Relaxed point defects in Ba4HfTi3O12 (I4mm)

Each is one defect in a periodic cell, named by the atoms that it adds and removes. Nearby atoms may have rearranged, and its site needn't be the most stable one. Unless it was free, the lattice is the bulk crystal's, which may come from another functional.

One interstitial Ru atom (Ba16Hf4O48RuTi12, charge +3, atomic moments summing to 2.8 μB), loosely relaxed in r2SCAN:
81
Lattice="-8.0614 8.0614 0 8.0614 8.0614 0 0 8.0614 -8.185" pbc="T T T"
Ba 1.982 14.098 -8.163
O -0.007 16.126 -8.176
Ba -6.062 18.103 -8.17
Ba -2.019 18.083 -8.16
Ba 2.035 18.136 -8.153
Ba -2.001 10.087 -8.143
O -4.045 12.099 -8.06
O 3.967 12.06 -8.109
Ba -6.021 14.104 -8.136
O 3.995 16.154 -8.134
O 0.013 20.123 -8.123
O -0.026 12.096 -8.004
O -4.043 16.104 -8.021
Ba -2.073 14.019 -7.5
Ti 3.989 16.072 -6.304
Ti 0.092 20.114 -6.287
Ti 4.046 11.949 -6.182
Ti 0.121 12.047 -6.167
O 3.939 14.169 -6.198
Ti -4.078 16.076 -6.171
O 5.968 16.173 -6.163
O -2.094 20.072 -6.214
O 0.018 22.109 -6.174
Hf 0.011 8.079 -6.129
O 2.041 8.102 -6.061
O -4.094 10.084 -6.078
O -0.009 10.126 -6.05
O 3.977 10.101 -6.084
Ti -4.024 11.94 -6.05
O 1.988 12.064 -6.08
Hf 0.012 16.14 -6.09
O 2.052 16.159 -6.093
O -0.015 18.195 -6.077
O 1.96 20.128 -6.096
O -2.118 12.002 -5.964
O 0.023 14.05 -5.973
O -4.122 14.172 -5.97
O -2.08 16.166 -5.993
Ba 5.986 14.029 -4.702
Ba 1.992 6.034 -4.09
Ba -2.022 10.037 -4.079
Ba 2.044 10.079 -4.093
Ba 6.044 10.084 -4.103
O -4.106 12.057 -4.065
O 4.035 12.108 -4.087
Ba 2.041 14.091 -4.113
Ba 1.996 18.124 -4.104
O -0.034 4.033 -3.97
O -4.056 8.051 -3.955
O -0.019 8.054 -3.987
Ba -2.026 14.079 -4.022
O 0.009 16.143 -3.958
O 4.009 8.092 -3.942
O 0.006 12.074 -3.946
Ti 0.07 3.891 -2.147
Ti -4.169 8.144 -2.142
Ti 4.105 8.052 -2.115
Ti -0.01 12.081 -2.121
O -0.037 2.058 -1.993
O 1.939 4.036 -1.978
O -3.916 6.111 -1.954
O -0.021 6.088 -1.976
O 4.013 6.101 -1.984
Ru -1.928 6.165 -1.976
O -6.044 8.042 -1.996
O -2.018 8.068 -1.984
O 1.995 8.09 -2
O 6.04 8.052 -2
Ti 0.17 8.201 -2.025
O -4.048 10.014 -1.974
O 4.061 10.041 -1.976
O 0.017 10.085 -1.997
Hf 3.971 12.035 -2.01
Hf -4.036 12.099 -2.016
O -1.969 12.087 -1.988
O 1.965 12.132 -1.984
O -0.013 14.135 -1.996
Ti -0.027 16.029 -2.026
O -1.963 4.176 -1.948
O -8.059 8.082 -0.024
Ba -2.011 14.087 -0.035

N in place of one O atom (Ba16Hf4NO47Ti12, charge -1), loosely relaxed in r2SCAN:
80
Lattice="-8.0614 8.0614 0 8.0614 8.0614 0 0 8.0614 -8.185" pbc="T T T"
O -0.012 8.064 -8.176
Ba -2.003 10.061 -8.182
N 0 12.093 -8.167
Ba -2.002 14.12 -8.179
Ba 2.038 14.113 -8.163
O -0.011 16.124 -8.175
Ba -6.025 18.129 -8.165
Ba -1.986 18.149 -8.158
Ba 2.021 18.148 -8.152
Ba -1.987 22.156 -8.154
O -4.034 12.094 -8.082
O 4.014 12.092 -8.089
Ba -6.042 14.097 -8.147
O -4.042 16.119 -8.05
O 4.019 16.127 -8.051
O -0.015 20.154 -8.028
Ti 0.067 12.091 -6.336
Ti -4.022 16.12 -6.206
Ti 4.04 16.109 -6.206
O -0.025 6.006 -6.066
O -2.078 8.068 -6.068
Hf 0.002 8.07 -6.099
O 2.059 8.06 -6.07
O -4.038 10.09 -6.076
O -0.021 10.125 -6.07
O 4.018 10.071 -6.078
O -6.082 12.091 -6.077
Ti -3.937 12.085 -6.109
O -2.06 12.092 -6.091
O 2.006 12.092 -6.089
Ti 4.081 12.084 -6.111
O 5.965 12.092 -6.079
O -4.039 14.102 -6.075
O -0.02 14.06 -6.07
O 4.016 14.121 -6.078
O -2.079 16.12 -6.067
Hf 0.002 16.112 -6.098
O 2.059 16.13 -6.069
O -0.025 18.179 -6.066
Ti 0.093 20.153 -6.132
Ba -1.984 6.023 -4.069
Ba 2.023 6.033 -4.071
Ba -6.037 10.088 -4.067
Ba -1.984 10.088 -4.071
Ba 2.016 10.094 -4.086
Ba 6.077 10.096 -4.065
O -4.018 12.093 -4.085
O 4 12.092 -4.079
Ba -1.982 14.095 -4.073
Ba 2.015 14.087 -4.089
O -0.013 4.032 -4.035
O -4.043 8.062 -3.973
O -0.012 8.082 -3.993
O 4.019 8.061 -3.973
O -0.011 16.106 -3.992
O -0.009 12.093 -3.905
Ti -3.941 8.06 -2.132
Ti 4.12 8.063 -2.131
Ti 0.008 12.081 -2.086
O -1.99 4.033 -2.023
Ti 0.014 4.014 -1.987
O 1.966 4.034 -2.032
O -4.063 6.101 -1.973
O -0.014 6.086 -2.022
O 4.003 6.101 -1.973
Ti 0.094 8.048 -2.017
O -2.076 8.067 -1.993
O 1.963 8.068 -1.989
O 5.986 8.057 -1.992
O -4.059 10.022 -1.973
O 3.997 10.022 -1.972
O 8.048 10.05 -2.023
O -0.016 10.076 -1.968
Hf -4.026 12.092 -2.007
O -1.98 12.094 -1.96
O 1.956 12.096 -1.952
Hf 4.03 12.091 -2.008
O -0.017 14.119 -1.967
Ti 0.094 16.114 -2.017
O 1.962 16.116 -1.988

N in place of one O atom (Ba16Hf4NO47Ti12, charge +1, atomic moments summing to 1.4 μB), relaxed in r2SCAN:
80
Lattice="-8.0614 8.0614 0 8.0614 8.0614 0 0 8.0614 -8.185" pbc="T T T"
Ba -6.03 14.104 -8.156
Ba -2.033 14.133 -8.158
Ba -6.003 18.088 -8.152
Ba -2.008 18.115 -8.155
Ba 2.042 18.105 -8.151
Ba 6.029 18.086 -8.163
Ba -1.995 22.158 -8.159
O -4.037 12.106 -8.083
N -0.01 12.1 -8.134
O 4.01 12.104 -8.085
Ba 2.059 14.127 -8.147
O -4.04 16.128 -8.057
O 4.024 16.125 -8.057
O -0.004 20.159 -8.135
Ti -4.025 16.038 -6.194
Ti 4.042 16.034 -6.194
Ti 0.098 20.15 -6.177
O -2.078 8.082 -6.07
Hf 0.002 8.066 -6.098
O 2.058 8.084 -6.07
O -4.039 10.139 -6.08
O 4.012 10.135 -6.078
O -0.029 10.152 -6.108
Ti -3.928 12.01 -6.106
Ti 4.125 12.008 -6.109
O -2.052 12.105 -6.09
O 1.94 12.105 -6.093
O 5.987 12.101 -6.102
O -0.028 14.047 -6.111
O 8.035 14.06 -6.102
O -4.043 14.16 -6.08
O 4.013 14.16 -6.078
O -2.079 16.139 -6.071
Hf 0.003 16.123 -6.098
O 2.06 16.139 -6.071
O -0.026 18.2 -6.104
O 1.955 20.164 -6.107
Ti 0.082 12.09 -5.929
O -0.008 4.036 -4.071
Ba -2.007 6.03 -4.084
Ba -6.012 10.054 -4.08
O -4.045 12.106 -4.089
O 4.019 12.106 -4.085
Ba -6.018 14.1 -4.083
Ba -2.013 18.121 -4.08
O -4.036 8.069 -3.975
O -0.016 8.078 -3.998
O 4.023 8.067 -3.975
Ba 2.053 10.047 -4.042
Ba -2.013 10.058 -4.044
O -0.005 12.101 -4.014
Ba -2.009 14.099 -4.047
Ba 2.05 14.111 -4.045
O -0.014 16.137 -4.002
Ti 0.008 3.943 -2.186
Ti -3.944 8.061 -2.119
Ti 4.119 8.057 -2.119
O -0.015 2.091 -1.997
O -1.959 4.052 -1.984
O 1.942 4.052 -1.987
O -4.054 6.108 -1.973
O -0.016 6.089 -1.999
O 4.005 6.107 -1.973
Ti 0.085 7.957 -2.004
O -6.1 8.076 -1.992
O -2.067 8.071 -1.99
O 1.956 8.066 -1.99
O 5.991 8.075 -1.993
O -4.055 10.03 -1.973
O 4.005 10.029 -1.971
O -0.013 10.143 -1.993
Ti 0.008 11.991 -1.972
Hf -4.033 12.094 -2.007
O -1.967 12.112 -1.99
O 1.951 12.112 -1.99
Hf 4.036 12.094 -2.005
O -0.012 14.171 -1.997
Ti 0.087 16.03 -2.006
O -0.015 0.02 -0.001
O -0.015 8.069 -0.004

N in place of one O atom (Ba16Hf4NO47Ti12, charge +3, atomic moments summing to 1.5 μB), loosely relaxed in r2SCAN:
80
Lattice="-8.0614 8.0614 0 8.0614 8.0614 0 0 8.0614 -8.185" pbc="T T T"
Ba -5.992 14.089 -8.151
Ba -2.027 14.127 -8.162
Ba -2.014 18.104 -8.156
O -0.004 20.134 -8.179
O -4.016 12.097 -8.104
O 3.989 12.094 -8.106
Ba 2.052 14.12 -8.147
Ba 6.025 14.072 -8.144
O -4.001 16.087 -8.071
O 3.99 16.087 -8.058
Ba -5.852 18.018 -8.083
Ba 5.863 18.015 -8.075
Ba 2.057 18.098 -8.141
Ti -3.994 16.018 -6.203
Ti 4.009 16.009 -6.187
Ti 0.102 20.147 -6.215
Hf 0.001 8.073 -6.127
O -4.067 10.131 -6.075
O -0.032 10.149 -6.124
O 4.044 10.114 -6.077
Ti -3.92 12.017 -6.106
Ti 4.116 12.014 -6.114
O -2.047 12.088 -6.097
O 1.941 12.086 -6.089
O 5.982 12.104 -6.129
O -0.03 14.028 -6.109
O -4.027 14.139 -6.091
O 3.998 14.135 -6.087
O -5.993 16.124 -6.093
O -2.069 16.116 -6.076
Hf 0.001 16.112 -6.1
O 2.049 16.119 -6.065
O 5.97 16.125 -6.081
O -0.025 18.195 -6.127
O 1.947 20.167 -6.134
O -0.027 22.114 -6.133
Ti 0.087 12.071 -5.86
Ba 6 14.138 -4.15
Ba -5.983 10.047 -4.113
Ba 2.082 10.045 -4.073
Ba -2.031 10.051 -4.065
O -4.042 12.106 -4.11
O 4.018 12.098 -4.104
Ba -5.966 14.147 -4.148
Ba -2.023 14.075 -4.072
Ba 2.066 14.095 -4.06
Ba -2.047 18.13 -4.134
O -0.013 20.123 -4.121
O -4.051 8.053 -3.99
O -0.009 8.082 -4.013
O 4.048 8.051 -3.981
O 0.005 12.067 -4.025
O -0.034 16.193 -3.959
Ti 0.004 4.31 -2.348
O -1.917 4.026 -2.082
O 1.904 4.041 -2.089
O -0.019 6.089 -2.076
Ti 4.138 8.05 -2.132
Ti -3.924 8.052 -2.128
O -4.067 6.098 -1.992
O 4.02 6.107 -1.989
O -2.069 8.061 -2.017
Ti 0.107 8.123 -2.036
O 1.953 8.063 -2.014
O 6.048 8.109 -1.999
O -4.059 10.019 -1.993
O 4.015 10.01 -1.987
O -0.01 10.079 -2.004
Hf -4.042 12.083 -2.025
O -1.961 12.082 -2.009
O 1.948 12.071 -2.003
Hf 4.05 12.084 -2.023
O 0.003 14.062 -2.013
Ti 0.052 15.854 -1.997
O 1.887 16.191 -1.997
Ti 0.014 11.98 -1.938
O 0.002 2.921 -0.776
N -0.017 3.927 -0.001
O -0.011 8.043 -0.024
O 8.024 8.089 -0.048

N in place of one O atom (Ba16Hf4NO47Ti12, atomic moments summing to 0.7 μB), loosely relaxed in r2SCAN:
80
Lattice="-8.0614 8.0614 0 8.0614 8.0614 0 0 8.0614 -8.185" pbc="T T T"
O -0.013 8.079 -8.171
Ba -6.036 14.102 -8.157
Ba -1.996 14.127 -8.17
Ba 2.027 14.124 -8.161
O -0.012 16.133 -8.168
Ba -6.026 18.091 -8.155
Ba -1.99 18.125 -8.162
Ba 2.027 18.114 -8.161
Ba 6.058 18.09 -8.168
Ba -1.985 22.155 -8.161
O -4.041 12.106 -8.076
N -0.006 12.098 -8.12
O 4.016 12.104 -8.079
O -4.038 16.127 -8.056
O 4.021 16.126 -8.053
O -0.003 20.161 -8.051
Ti 0.059 12.092 -6.16
Ti -4.021 16.038 -6.201
Ti 4.04 16.028 -6.2
Ti 0.1 20.153 -6.185
O -0.021 5.998 -6.062
O -2.081 8.07 -6.063
Hf 0.004 8.069 -6.091
O 2.062 8.074 -6.064
O -4.029 10.143 -6.079
O 4.009 10.135 -6.077
Ti -3.95 12.01 -6.117
Ti 4.123 12.01 -6.116
O -6.075 12.104 -6.083
O -2.035 12.104 -6.121
O 1.934 12.103 -6.133
O 5.983 12.101 -6.083
O -4.032 14.158 -6.077
O 4.009 14.154 -6.076
Hf 0.004 16.123 -6.093
O 2.064 16.148 -6.062
O -2.079 16.15 -6.064
O -0.02 18.202 -6.061
O -0.03 10.122 -6.02
O -0.027 14.078 -6.021
Ba -1.991 6.017 -4.068
Ba -6.022 10.064 -4.073
Ba -2.002 10.068 -4.06
Ba 2.036 10.065 -4.068
Ba 6.059 10.07 -4.073
O -4.027 12.104 -4.082
O 4.005 12.104 -4.081
Ba -6.03 14.089 -4.07
Ba -2.001 14.089 -4.062
Ba 2.032 14.091 -4.07
O -0.006 4.037 -4.006
O -4.039 8.068 -3.972
O -0.013 8.078 -3.986
O 4.022 8.069 -3.972
O -0.013 16.132 -3.983
O -0.011 12.1 -3.946
Ti 0.009 3.916 -2.106
Ti -3.944 8.06 -2.122
Ti 4.113 8.058 -2.122
Ti 0.008 12.009 -2.095
O -0.015 2.039 -2.033
O -1.965 4.041 -1.965
O 1.946 4.04 -1.964
O -4.048 6.106 -1.968
O -0.013 6.126 -2.02
O 3.997 6.105 -1.969
Ti 0.088 7.976 -2.022
O -6.097 8.062 -1.99
O -2.071 8.081 -1.991
O 1.966 8.081 -1.99
O 5.988 8.063 -1.99
O -4.061 10.029 -1.968
O 4.009 10.03 -1.966
O -0.014 10.136 -1.977
Hf -4.028 12.094 -2
O -1.975 12.111 -1.963
O 1.958 12.112 -1.965
Hf 4.033 12.094 -2.002
O -0.013 14.163 -1.978
Ti 0.09 16.04 -2.02

N in place of one O atom (Ba16Hf4NO47Ti12, charge +2, atomic moments summing to 0.7 μB), loosely relaxed in r2SCAN:
80
Lattice="-8.0614 8.0614 0 8.0614 8.0614 0 0 8.0614 -8.185" pbc="T T T"
Ba -6.007 14.077 -8.152
Ba -2.015 14.12 -8.176
Ba 2.047 14.121 -8.162
Ba -2.002 18.11 -8.167
Ba 2.046 18.107 -8.152
O -4.037 12.096 -8.102
O 4.005 12.094 -8.097
Ba 6.04 14.063 -8.146
O -4.009 16.092 -8.069
O 3.998 16.095 -8.058
Ba -5.877 18.035 -8.094
Ba 5.893 18.042 -8.08
O -0.003 20.136 -8.131
Ti -3.997 16.022 -6.21
Ti 4.014 16.019 -6.194
Ti 0.097 20.138 -6.22
Hf 0.002 8.058 -6.125
O -4.074 10.121 -6.071
O -0.028 10.132 -6.129
O 4.047 10.113 -6.073
Ti -3.937 12.018 -6.11
Ti 4.127 12.018 -6.115
O -2.072 12.082 -6.099
O 1.946 12.08 -6.099
O 5.989 12.1 -6.111
O -0.028 14.023 -6.12
O 8.035 14.047 -6.092
O -4.034 14.137 -6.09
O 4.002 14.131 -6.088
O -5.994 16.123 -6.091
O -2.071 16.114 -6.075
Hf 0.001 16.113 -6.105
O 2.049 16.115 -6.064
O 5.972 16.122 -6.078
O -0.027 18.184 -6.106
O 1.954 20.161 -6.113
Ti 0.098 12.051 -5.989
Ba 2.078 10.042 -4.081
Ba -6 10.064 -4.103
Ba -2.03 10.051 -4.079
O -4.035 12.106 -4.103
O 4.005 12.1 -4.107
Ba -5.992 14.121 -4.132
Ba -2.015 14.064 -4.092
Ba 2.056 14.09 -4.077
Ba 6.027 14.117 -4.127
Ba -2.03 18.144 -4.117
O 4.049 8.049 -3.979
O -4.054 8.051 -3.988
O -0.007 8.106 -4.018
O 8.054 12.029 -4.035
O -0.005 12.055 -4.026
O -0.034 16.18 -3.961
Ti 0.008 4.282 -2.208
O -1.962 4.06 -2.07
O 1.949 4.082 -2.07
O -0.022 6.142 -2.091
Ti -3.931 8.055 -2.132
Ti 4.142 8.053 -2.135
O -4.09 6.105 -1.99
O 4.046 6.115 -1.983
O -2.076 8.067 -2.016
Ti 0.11 8.082 -2.043
O 1.962 8.069 -2.014
O 6.058 8.12 -1.999
O -4.059 10.023 -1.992
O 4.014 10.013 -1.989
O -0.012 10.086 -2.006
Ti 0.011 11.964 -2.044
Hf -4.038 12.087 -2.024
O -1.956 12.085 -2.004
O 1.941 12.073 -2.006
Hf 4.045 12.088 -2.023
O 0.002 14.065 -2.022
Ti 0.048 15.853 -1.997
O 1.883 16.198 -1.997
O 0.001 2.888 -0.799
N -0.012 4.009 -0.046
O -0.009 8.059 -0.014
O -0.037 16.104 -0.038
